Relaxed crystal structures

Cu2AuZn3 (Immm), relaxed in r2SCAN:
{"group": "Immm", "cell": {"a": 3.914, "b": 11.776, "c": 7.066}, "sites": [["Cu", "2a", 0, 0, 0], ["Cu", "2c", 0.5, 0.5, 0], ["Cu", "4h", 0, 0.3349, 0.5], ["Au", "4g", 0, 0.3346, 0], ["Zn", "4j", 0.5, 0, 0.2354], ["Zn", "8l", 0, 0.1612, 0.242]]}

Cu2AgZn3 (Immm), relaxed in r2SCAN:
{"group": "Immm", "cell": {"a": 4.153, "b": 12.446, "c": 6.268}, "sites": [["Cu", "2a", 0, 0, 0], ["Cu", "2c", 0.5, 0.5, 0], ["Cu", "4h", 0, 0.3273, 0.5], ["Ag", "4g", 0, 0.3365, 0], ["Zn", "4j", 0.5, 0, 0.2273], ["Zn", "8l", 0, 0.1602, 0.2385]]}

Cu5Ge (C2/m), relaxed in r2SCAN:
{"group": "C2/m", "cell": {"a": 4.449, "b": 7.695, "c": 8.471, "beta": 91.2}, "sites": [["Ge", "4i", 0.8196, 0, 0.1408], ["Cu", "8j", 0.8209, 0.3333, 0.1263], ["Cu", "4i", 0.1653, 0, 0.3792], ["Cu", "8j", 0.1609, 0.3317, 0.3806]]}

Cu5Si (C2/m), relaxed in r2SCAN:
{"group": "C2/m", "cell": {"a": 4.393, "b": 7.606, "c": 8.299, "beta": 90.97}, "sites": [["Si", "4i", 0.8272, 0, 0.1359], ["Cu", "8j", 0.8224, 0.3357, 0.1228], ["Cu", "4i", 0.1624, 0, 0.3752], ["Cu", "8j", 0.1648, 0.334, 0.3766]]}

PdCu47Ge6 (P1), relaxed in r2SCAN:
{"group": "P1", "cell": {"a": 7.667, "b": 7.636, "c": 12.721, "alpha": 90.02, "beta": 90.69, "gamma": 119.8}, "sites": [["Ge", "1a", 0, 0, 0.095], ["Ge", "1a", 0.3363, 0.6676, 0.094], ["Ge", "1a", 0.669, 0.3344, 0.095], ["Pd", "1a", 0.3332, 0.0015, 0.0792], ["Cu", "1a", 0.6764, 0.0015, 0.0833], ["Cu", "1a", 0.0037, 0.3333, 0.0831], ["Cu", "1a", 0.3382, 0.3451, 0.0862], ["Cu", "1a", -0.0053, 0.6588, 0.0849], ["Cu", "1a", 0.6708, 0.6679, 0.0844], ["Cu", "1a", 0.1204, 0.2266, 0.2556], ["Cu", "1a", 0.4502, 0.2254, 0.2583], ["Cu", "1a", 0.7867, 0.2244, 0.2552], ["Cu", "1a", 0.1171, 0.5572, 0.2555], ["Cu", "1a", 0.454, 0.5591, 0.2569], ["Cu", "1a", 0.7857, 0.5598, 0.2569], ["Cu", "1a", 0.1181, 0.8893, 0.2581], ["Cu", "1a", 0.4545, 0.8939, 0.2573], ["Cu", "1a", 0.7834, 0.8902, 0.2563], ["Cu", "1a", 0.2346, 0.1159, 0.4181], ["Cu", "1a", 0.5692, 0.1165, 0.4175], ["Cu", "1a", 0.9015, 0.1161, 0.4166], ["Cu", "1a", 0.2348, 0.4488, 0.4168], ["Cu", "1a", 0.5682, 0.4495, 0.4181], ["Cu", "1a", 0.9019, 0.4493, 0.417], ["Cu", "1a", 0.2351, 0.7822, 0.4174], ["Cu", "1a", 0.5687, 0.7829, 0.4178], ["Cu", "1a", 0.9012, 0.7823, 0.4178], ["Cu", "1a", 0.0174, 0.0068, 0.5789], ["Cu", "1a", 0.3516, 0.007, 0.5788], ["Cu", "1a", 0.6852, 0.0069, 0.5792], ["Cu", "1a", 0.0177, 0.3399, 0.5786], ["Cu", "1a", 0.3512, 0.3403, 0.5796], ["Cu", "1a", 0.6852, 0.3406, 0.5792], ["Cu", "1a", 0.0175, 0.673, 0.5791], ["Cu", "1a", 0.3511, 0.6728, 0.5787], ["Cu", "1a", 0.6846, 0.6735, 0.5798], ["Cu", "1a", 0.1323, 0.2319, 0.7395], ["Cu", "1a", 0.47, 0.2323, 0.7401], ["Cu", "1a", 0.7998, 0.2289, 0.7401], ["Cu", "1a", 0.1357, 0.5642, 0.7393], ["Cu", "1a", 0.4665, 0.5625, 0.7407], ["Cu", "1a", 0.7998, 0.5652, 0.7409], ["Cu", "1a", 0.1328, 0.8959, 0.7391], ["Cu", "1a", 0.467, 0.8981, 0.7388], ["Cu", "1a", 0.8034, 0.8986, 0.7408], ["Ge", "1a", 0.2502, 0.1231, 0.9], ["Ge", "1a", 0.5839, 0.789, 0.9023], ["Ge", "1a", 0.9169, 0.4544, 0.9024], ["Cu", "1a", 0.5853, 0.1217, 0.9088], ["Cu", "1a", 0.9175, 0.1225, 0.9115], ["Cu", "1a", 0.2502, 0.4539, 0.9111], ["Cu", "1a", 0.5839, 0.4559, 0.9126], ["Cu", "1a", 0.2481, 0.7842, 0.9047], ["Cu", "1a", 0.9181, 0.789, 0.9121]]}

PdCu47Ge6 (P1), relaxed in r2SCAN:
{"group": "P1", "cell": {"a": 7.68, "b": 7.691, "c": 12.566, "alpha": 89.97, "beta": 90.13, "gamma": 120.01}, "sites": [["Ge", "1a", 0, 0, 0.0833], ["Cu", "1a", 0.3322, 0.6656, 0.0837], ["Cu", "1a", 0.6696, 0.3339, 0.0839], ["Cu", "1a", 0.3396, 0.0012, 0.0791], ["Cu", "1a", 0.6677, 0.0008, 0.0819], ["Cu", "1a", 0.0002, 0.3339, 0.0836], ["Cu", "1a", 0.3339, 0.3343, 0.0865], ["Cu", "1a", 0.0001, 0.6591, 0.0807], ["Cu", "1a", 0.6678, 0.6652, 0.085], ["Cu", "1a", 0.1096, 0.2277, 0.2529], ["Cu", "1a", 0.4507, 0.231, 0.2504], ["Cu", "1a", 0.7786, 0.2241, 0.2507], ["Cu", "1a", 0.1067, 0.5471, 0.2512], ["Cu", "1a", 0.4427, 0.5555, 0.2494], ["Cu", "1a", 0.7756, 0.5524, 0.2497], ["Pd", "1a", 0.1137, 0.8904, 0.2498], ["Ge", "1a", 0.4454, 0.8892, 0.2508], ["Cu", "1a", 0.7736, 0.8898, 0.2523], ["Cu", "1a", 0.2222, 0.1129, 0.4205], ["Cu", "1a", 0.5553, 0.1095, 0.419], ["Cu", "1a", 0.8895, 0.1128, 0.4168], ["Cu", "1a", 0.2195, 0.4444, 0.4187], ["Ge", "1a", 0.5552, 0.4451, 0.4181], ["Cu", "1a", 0.8906, 0.4441, 0.4174], ["Cu", "1a", 0.2207, 0.7734, 0.4219], ["Cu", "1a", 0.5533, 0.7777, 0.419], ["Cu", "1a", 0.8874, 0.777, 0.4187], ["Ge", "1a", -0.0004, 0.0001, 0.5852], ["Cu", "1a", 0.3342, -0.0012, 0.5851], ["Cu", "1a", 0.666, 0.0007, 0.5824], ["Cu", "1a", -0.0004, 0.3358, 0.5841], ["Cu", "1a", 0.3338, 0.3348, 0.5868], ["Cu", "1a", 0.6679, 0.3335, 0.5847], ["Cu", "1a", -0.0011, 0.6628, 0.5854], ["Cu", "1a", 0.3314, 0.6649, 0.5846], ["Cu", "1a", 0.6657, 0.6646, 0.5855], ["Cu", "1a", 0.1103, 0.2234, 0.7517], ["Cu", "1a", 0.4457, 0.2237, 0.7507], ["Cu", "1a", 0.7804, 0.2245, 0.7502], ["Cu", "1a", 0.1085, 0.5522, 0.7508], ["Cu", "1a", 0.4435, 0.5536, 0.7499], ["Cu", "1a", 0.7785, 0.5539, 0.7503], ["Cu", "1a", 0.1093, 0.8876, 0.7528], ["Ge", "1a", 0.4452, 0.8886, 0.7507], ["Cu", "1a", 0.7789, 0.8892, 0.7513], ["Cu", "1a", 0.221, 0.1108, 0.9168], ["Cu", "1a", 0.5551, 0.7776, 0.9182], ["Cu", "1a", 0.8918, 0.4433, 0.9164], ["Cu", "1a", 0.5579, 0.1102, 0.9177], ["Cu", "1a", 0.8901, 0.1125, 0.9159], ["Cu", "1a", 0.2201, 0.4442, 0.9179], ["Ge", "1a", 0.5555, 0.444, 0.918], ["Cu", "1a", 0.2221, 0.775, 0.917], ["Cu", "1a", 0.8908, 0.7777, 0.9158]]}

PdCu47Ge6 (P-6), relaxed in r2SCAN:
{"group": "P-6", "cell": {"a": 7.683, "c": 12.571}, "sites": [["Pd", "1a", 0, 0, 0], ["Cu", "1b", 0, 0, 0.5], ["Cu", "1c", "1/3", "2/3", 0], ["Cu", "1d", "1/3", "2/3", 0.5], ["Cu", "1e", "2/3", "1/3", 0], ["Cu", "1f", "2/3", "1/3", 0.5], ["Cu", "3j", 0.0002, 0.3409, 0], ["Cu", "3k", 0.3337, 0.0003, 0.5], ["Cu", "6l", 0.1105, 0.225, 0.1724], ["Cu", "6l", 0.1117, 0.5565, 0.1696], ["Cu", "6l", 0.222, 0.4453, 0.3324], ["Cu", "6l", 0.2225, 0.1115, 0.3325], ["Cu", "6l", 0.4445, 0.2223, 0.1688], ["Cu", "6l", 0.5549, 0.1116, 0.3312], ["Ge", "3j", 0.0003, 0.6658, 0], ["Ge", "3k", 0.3342, 0.334, 0.5]]}
